Relaxed surfaces of Hf5B8PbSn (P-6m2)

Miller indices refer to the conventional cell with roughly a = 3.2 Å, c = 43.9 Å. A slab's termination, or an adsorbate's site, needn't be the most stable one. Unless it was free, the lattice is the bulk crystal's, which may come from another functional.

A (10-14) slab (64 B, 40 Hf, 8 Pb and 8 Sn atoms), relaxed in r2SCAN with the first 58 atoms held:
120
Lattice="3.1721 0 0 0 45.2614 0 0 0 28.2362" pbc="T T F"
Hf 1.586 0.359 11.676
B 1.586 38.832 11.865
B 0 5.572 12.036
B 1.586 9.154 11.989
Sn 0 20.408 11.974
B 0 28.07 12.003
B 1.586 31.661 11.958
Sn 0 43.038 11.974
Hf 0 14.364 12.349
Hf 0 36.922 12.331
Hf 1.586 3.671 12.505
Hf 1.586 26.229 12.487
Pb 0 23.475 12.741
B 1.586 12.514 12.83
B 0 31.436 12.846
B 1.586 35.022 12.799
B 0 8.934 12.878
B 0 1.765 12.972
Hf 0 40.233 13.16
Hf 1.586 7.029 13.345
Hf 1.586 29.534 13.314
B 1.586 38.383 13.64
B 0 12.301 13.721
B 0 34.799 13.687
B 0 5.126 13.813
B 0 27.634 13.782
B 1.586 1.538 13.859
Pb 1.586 16.673 13.871
Hf 1.586 10.391 14.187
Hf 1.586 32.897 14.155
Hf 0 44.954 14.341
B 0 38.165 14.53
Sn 1.586 19.741 14.639
B 0 30.994 14.623
Sn 1.586 42.371 14.639
B 1.586 4.905 14.701
B 0 8.487 14.654
B 1.586 27.403 14.668
Hf 1.586 13.697 15.014
Hf 1.586 36.255 14.996
Hf 0 3.004 15.17
Hf 0 25.562 15.152
Pb 1.586 22.808 15.406
B 1.586 8.267 15.543
B 0 11.847 15.495
B 1.586 30.769 15.511
B 0 34.355 15.464
B 1.586 1.098 15.637
Hf 1.586 39.567 15.824
Hf 0 6.362 16.01
Hf 0 28.867 15.979
B 0 37.716 16.305
B 1.586 11.634 16.385
B 1.586 26.967 16.447
B 1.586 34.132 16.352
B 0 0.871 16.524
B 1.586 4.459 16.478
Pb 0 16.006 16.536
B 1.586 13.653 7.834
Hf 1.586 8.234 8.146
B 0 13.557 8.346
B 0 6.539 8.603
B 1.586 39.591 8.667
Hf 1.586 11.638 8.918
Hf 1.586 34.11 8.951
B 0 39.483 9.168
B 1.586 6.191 9.328
B 0 9.754 9.352
B 0 32.411 9.406
Hf 1.586 14.979 9.685
Hf 1.586 37.546 9.73
Hf 0 4.319 9.891
B 1.586 32.06 10.13
B 0 35.639 10.149
B 1.586 9.537 10.219
B 0 13.154 10.175
B 1.586 2.518 10.381
Hf 1.586 40.891 10.534
Hf 0 7.683 10.743
Pb 0 17.438 10.726
Hf 0 30.185 10.708
B 1.586 12.932 11.048
B 1.586 35.42 11.02
B 0 39.048 10.98
B 0 2.155 11.092
B 1.586 5.772 11.155
B 1.586 28.378 11.226
Hf 0 11.04 11.544
Hf 0 33.558 11.546
Hf 0 9.774 16.789
Hf 0 32.192 16.834
Hf 1.586 44.283 16.954
B 1.586 37.521 17.188
B 0 4.148 17.271
B 0 26.753 17.337
B 1.586 30.315 17.331
B 1.586 7.861 17.385
Sn 0 41.698 17.407
Hf 0 13.057 17.609
Hf 0 35.642 17.59
Hf 1.586 2.372 17.782
Hf 1.586 24.882 17.814
B 0 7.724 17.879
Sn 0 18.916 17.906
B 0 30.012 18.097
B 1.586 33.724 18.192
B 0 0.449 18.354
Hf 0 38.936 18.456
Hf 1.586 28.262 18.599
Pb 0 22.171 18.704
B 0 33.591 18.687
B 1.586 0.052 19.088
B 0 26.379 19.101
Pb 1.586 14.977 19.425
Hf 0 43.691 19.672
B 1.586 26.066 19.863
Sn 1.586 41.004 20.158
Sn 1.586 17.819 20.496
Hf 0 24.622 20.682
Pb 1.586 21.982 21.714

A (10-13) slab (64 B, 40 Hf, 8 Pb and 8 Sn atoms), relaxed in r2SCAN with the first 58 atoms held:
120
Lattice="3.1721 0 0 1.5861 44.674 0 0 0 28.4918" pbc="T T F"
B 1.586 1.844 11.717
Pb 3.172 16.779 11.725
Hf 3.172 7.122 11.776
B 1.586 12.406 11.836
B 3.172 27.538 11.881
Sn 3.172 19.888 12.308
B 1.586 34.525 12.261
Hf 3.172 39.749 12.31
B 1.586 5.25 12.356
Hf 3.172 10.528 12.415
Hf 1.586 25.729 12.473
B 3.172 30.948 12.521
B 3.172 1.671 12.616
Pb 3.172 22.996 12.892
B 1.586 37.931 12.9
B 1.586 8.655 12.995
Hf 3.172 13.877 13.044
Hf 1.586 29.078 13.102
B 3.172 34.355 13.161
Hf 3.172 44.531 13.207
B 3.172 5.082 13.256
B 1.586 12.059 13.634
B 3.172 27.209 13.683
Hf 1.586 32.485 13.741
Sn 1.586 41.971 13.658
Hf 1.586 3.212 13.837
B 3.172 37.766 13.801
B 3.172 8.489 13.896
B 3.172 30.613 14.322
B 3.172 1.338 14.417
Pb 1.586 16.273 14.425
Hf 1.586 35.887 14.38
Hf 1.586 6.615 14.476
B 3.172 11.899 14.536
B 1.586 27.031 14.581
Sn 1.586 19.381 15.008
B 3.172 34.019 14.961
Hf 1.586 39.242 15.01
B 3.172 4.743 15.056
Hf 1.586 10.021 15.115
Hf 3.172 25.223 15.173
B 1.586 30.442 15.221
B 1.586 1.164 15.316
Pb 1.586 22.489 15.592
B 3.172 37.424 15.6
B 3.172 8.149 15.695
Hf 1.586 13.37 15.744
Hf 3.172 28.571 15.802
B 1.586 33.849 15.861
Hf 1.586 44.024 15.907
B 1.586 4.575 15.956
B 3.172 11.552 16.334
B 1.586 26.702 16.383
Hf 3.172 31.978 16.441
Sn 3.172 41.464 16.358
Hf 3.172 2.706 16.537
B 1.586 37.259 16.501
B 1.586 7.982 16.596
B 1.586 38.779 7.853
B 3.172 38.711 8.366
Hf 1.586 33.372 8.481
Hf 1.586 4.206 8.559
B 1.586 12.991 8.601
B 3.172 31.705 9.035
B 3.172 2.499 9.119
B 3.172 12.903 9.105
Hf 1.586 36.827 9.055
Hf 1.586 7.561 9.182
B 3.172 34.963 9.59
Hf 1.586 40.209 9.622
B 3.172 5.75 9.691
B 1.586 2.199 9.841
Hf 1.586 11.007 9.775
B 1.586 31.397 9.778
B 3.172 38.411 10.207
B 3.172 9.129 10.294
Hf 1.586 14.383 10.393
Hf 3.172 0.46 10.501
Hf 3.172 29.563 10.463
B 1.586 34.8 10.469
B 1.586 5.572 10.572
Sn 3.172 42.584 10.553
B 3.172 12.566 10.947
B 1.586 27.795 11.087
Hf 3.172 32.978 11.103
B 1.586 38.243 11.099
Hf 3.172 3.744 11.195
B 1.586 8.973 11.183
B 1.586 31.094 11.631
Hf 3.172 36.373 11.704
Hf 3.172 35.428 17.007
B 1.586 30.11 17.057
B 1.586 0.804 17.158
Hf 3.172 6.141 17.169
B 1.586 11.398 17.208
B 3.172 26.546 17.283
Pb 3.172 15.697 17.405
Hf 3.172 9.563 17.749
B 1.586 33.556 17.723
Hf 3.172 38.785 17.657
B 1.586 4.219 17.817
B 3.172 29.853 17.841
Hf 1.586 24.709 17.878
B 3.172 0.51 17.952
B 3.172 33.454 18.227
B 3.172 4.153 18.344
Hf 3.172 12.816 18.412
Sn 3.172 18.728 18.406
B 1.586 7.718 18.459
Hf 1.586 28.138 18.45
Hf 3.172 43.572 18.598
B 3.172 7.591 18.968
Pb 3.172 22.053 18.95
B 3.172 26.286 19.065
Sn 1.586 40.943 19.19
B 1.586 26.024 19.845
Pb 1.586 14.76 20.244
Hf 3.172 24.637 20.757
Sn 1.586 17.717 21.052
Pb 1.586 22.081 21.973

A (10-12) slab (64 B, 40 Hf, 8 Pb and 8 Sn atoms), relaxed in r2SCAN with the first 49 atoms held:
120
Lattice="3.1721 0 0 0 44.2497 0 0 0 27.2212" pbc="T T F"
Hf 0 8.554 11.398
Hf 1.586 30.551 11.382
Pb 0 24.467 11.544
B 0 39.265 11.55
B 1.586 3.283 11.661
Hf 0 11.993 11.828
Hf 1.586 33.99 11.812
B 1.586 6.721 12.092
B 0 28.721 12.076
Hf 1.586 37.425 12.242
Hf 0 15.374 12.251
B 1.586 10.16 12.522
B 0 32.157 12.506
B 0 3.165 12.569
Hf 1.586 40.812 12.666
B 0 35.595 12.936
B 0 6.609 13
B 1.586 13.596 12.952
B 1.586 28.598 12.983
Hf 1.586 1.391 13.27
B 0 10.048 13.431
B 1.586 32.041 13.414
B 0 39.033 13.366
Pb 1.586 17.85 13.484
Hf 1.586 4.778 13.694
Hf 0 26.829 13.685
B 1.586 35.481 13.845
B 0 13.492 13.862
Sn 1.586 20.988 13.877
Sn 0 43.113 13.877
Hf 1.586 8.213 14.124
Hf 0 30.21 14.108
Pb 1.586 24.126 14.269
B 1.586 38.924 14.275
B 0 2.942 14.387
Hf 0 33.649 14.538
Hf 1.586 11.652 14.554
B 0 6.38 14.817
B 1.586 28.38 14.802
Hf 1.586 15.033 14.977
Hf 0 37.084 14.968
B 0 9.819 15.248
B 1.586 31.816 15.232
B 1.586 2.824 15.295
Hf 0 40.471 15.392
B 1.586 6.267 15.726
B 0 13.255 15.678
B 0 28.257 15.709
B 1.586 35.254 15.662
B 1.586 14.16 7.846
B 0 39.579 8.252
B 0 14.121 8.366
Hf 1.586 8.817 8.779
B 1.586 39.543 8.774
Hf 1.586 12.283 9.156
Hf 0 34.232 9.199
B 0 3.56 9.292
B 0 7.186 9.433
Hf 1.586 15.681 9.54
Hf 0 37.716 9.576
B 1.586 28.937 9.715
B 1.586 3.485 9.795
B 0 10.459 9.809
B 1.586 32.604 9.859
Hf 0 41.1 9.935
B 1.586 6.97 10.235
B 0 13.927 10.23
B 0 28.877 10.213
B 1.586 35.887 10.219
Pb 0 18.227 10.308
Hf 0 1.696 10.593
B 1.586 39.36 10.639
B 1.586 10.348 10.701
B 0 32.386 10.66
Sn 1.586 43.461 10.792
Hf 0 5.169 10.952
Hf 1.586 27.093 11.039
B 1.586 13.809 11.125
B 0 35.779 11.112
Sn 0 21.275 11.168
Hf 0 1.066 16.011
B 0 31.695 16.118
B 1.586 38.723 16.095
B 1.586 9.696 16.154
Hf 0 4.405 16.367
Pb 0 17.465 16.438
Hf 1.586 26.485 16.453
B 1.586 13.151 16.561
B 0 35.133 16.567
Sn 1.586 42.782 16.689
Hf 1.586 29.856 16.765
Hf 0 7.823 16.875
B 0 38.605 16.994
B 1.586 2.616 17.116
Hf 0 11.348 17.21
Sn 0 20.532 17.273
Hf 1.586 33.27 17.283
Pb 0 23.809 17.501
B 0 28.091 17.519
B 1.586 6.006 17.576
Hf 1.586 36.794 17.614
Hf 0 14.656 17.666
B 0 2.509 18.012
B 1.586 9.508 18.029
B 0 31.46 17.971
Hf 1.586 40.18 18.074
B 0 5.796 18.358
B 1.586 27.992 18.398
B 0 34.952 18.439
B 0 9.448 18.536
Hf 1.586 0.74 18.707
B 1.586 31.247 18.755
B 1.586 34.895 18.946
Hf 1.586 4.138 19.021
Hf 0 26.376 19.251
Pb 1.586 16.744 19.354
Hf 0 29.612 19.434
Sn 0 42.438 19.518
Sn 1.586 19.777 19.992
Pb 1.586 23.894 20.531

A (10-11) slab (64 B, 40 Hf, 8 Pb and 8 Sn atoms), relaxed in r2SCAN with the first 53 atoms held:
120
Lattice="3.1721 0 0 1.5861 43.9931 0 0 0 27.8274" pbc="T T F"
B 3.172 3.641 11.669
Pb 1.586 18.354 11.672
Hf 3.172 34.188 11.745
B 3.172 7.105 11.886
Sn 1.586 21.511 11.869
Hf 3.172 37.643 11.961
B 3.172 10.564 12.102
Pb 1.586 24.667 12.067
Hf 3.172 41.05 12.174
B 3.172 14.028 12.319
B 1.586 28.946 12.335
Hf 1.586 1.914 12.478
B 1.586 32.402 12.551
Hf 1.586 5.321 12.691
B 1.586 35.86 12.767
Hf 1.586 8.776 12.908
B 1.586 39.318 12.984
Hf 1.586 12.235 13.124
B 3.172 28.879 13.248
Sn 1.586 43.421 13.24
Hf 1.586 15.635 13.337
B 3.172 3.531 13.497
B 3.172 32.342 13.465
B 3.172 6.989 13.713
B 3.172 35.802 13.681
B 3.172 10.448 13.93
B 3.172 39.265 13.898
B 3.172 13.904 14.146
Hf 1.586 27.157 14.058
Hf 1.586 30.557 14.27
B 1.586 3.47 14.411
Pb 3.172 18.183 14.414
Hf 1.586 34.017 14.487
B 1.586 6.933 14.627
Sn 3.172 21.339 14.611
Hf 1.586 37.472 14.703
B 1.586 10.393 14.844
Pb 3.172 24.495 14.809
Hf 1.586 40.879 14.916
B 1.586 13.856 15.061
B 3.172 28.774 15.076
Hf 3.172 1.742 15.22
B 3.172 32.23 15.293
Hf 3.172 5.149 15.433
B 3.172 35.689 15.509
Hf 3.172 8.604 15.649
B 3.172 39.147 15.725
Hf 3.172 12.063 15.866
B 1.586 28.707 15.99
Sn 3.172 43.25 15.982
Hf 3.172 15.464 16.079
B 1.586 3.36 16.239
B 1.586 32.171 16.206
B 1.586 39.556 7.848
B 3.172 3.905 8.374
B 3.172 39.548 8.369
B 1.586 3.862 8.892
B 3.172 14.22 9.035
Hf 1.586 34.287 9.116
Hf 1.586 37.77 9.279
Hf 1.586 41.179 9.437
B 1.586 14.191 9.547
Hf 3.172 2.106 9.751
B 3.172 32.701 9.87
Hf 3.172 5.51 10.018
B 3.172 29.023 9.965
B 3.172 35.988 10.04
Sn 3.172 43.608 10.119
B 3.172 39.474 10.238
Hf 3.172 8.942 10.292
Hf 3.172 12.395 10.444
B 1.586 28.997 10.465
Hf 3.172 15.815 10.646
B 1.586 32.53 10.682
B 1.586 3.714 10.76
B 1.586 35.933 10.937
B 1.586 7.187 10.992
B 1.586 39.419 11.148
B 1.586 10.602 11.206
B 1.586 14.08 11.418
Hf 3.172 27.26 11.4
Hf 3.172 30.771 11.501
B 1.586 35.624 16.42
B 1.586 6.802 16.462
B 1.586 39.109 16.63
B 1.586 10.292 16.684
Hf 3.172 26.986 16.841
B 1.586 13.747 16.88
Hf 3.172 30.369 16.949
B 3.172 3.279 17.139
Hf 3.172 33.811 17.254
B 3.172 6.74 17.363
Pb 1.586 17.972 17.447
Hf 3.172 37.339 17.365
B 3.172 10.241 17.585
Hf 3.172 40.755 17.594
B 3.172 13.691 17.771
B 1.586 28.653 17.807
Hf 1.586 1.527 17.893
Sn 1.589 21.126 17.975
Pb 1.587 24.378 18.042
Hf 1.586 4.945 18.096
B 1.586 32.043 18.057
B 1.586 35.557 18.304
Hf 1.586 8.428 18.392
Hf 1.586 11.938 18.54
B 3.172 28.607 18.693
Hf 1.587 15.243 18.799
B 3.172 35.531 18.814
B 3.172 31.88 18.852
Sn 1.586 43.068 18.873
B 3.172 6.563 19.244
B 3.172 10.18 19.469
Hf 1.586 27.04 19.636
Hf 1.586 30.287 19.627
B 1.586 6.562 19.765
B 1.586 10.113 19.984
Pb 3.175 17.451 20.376
Sn 3.174 20.56 20.74
Pb 3.172 24.632 21.051
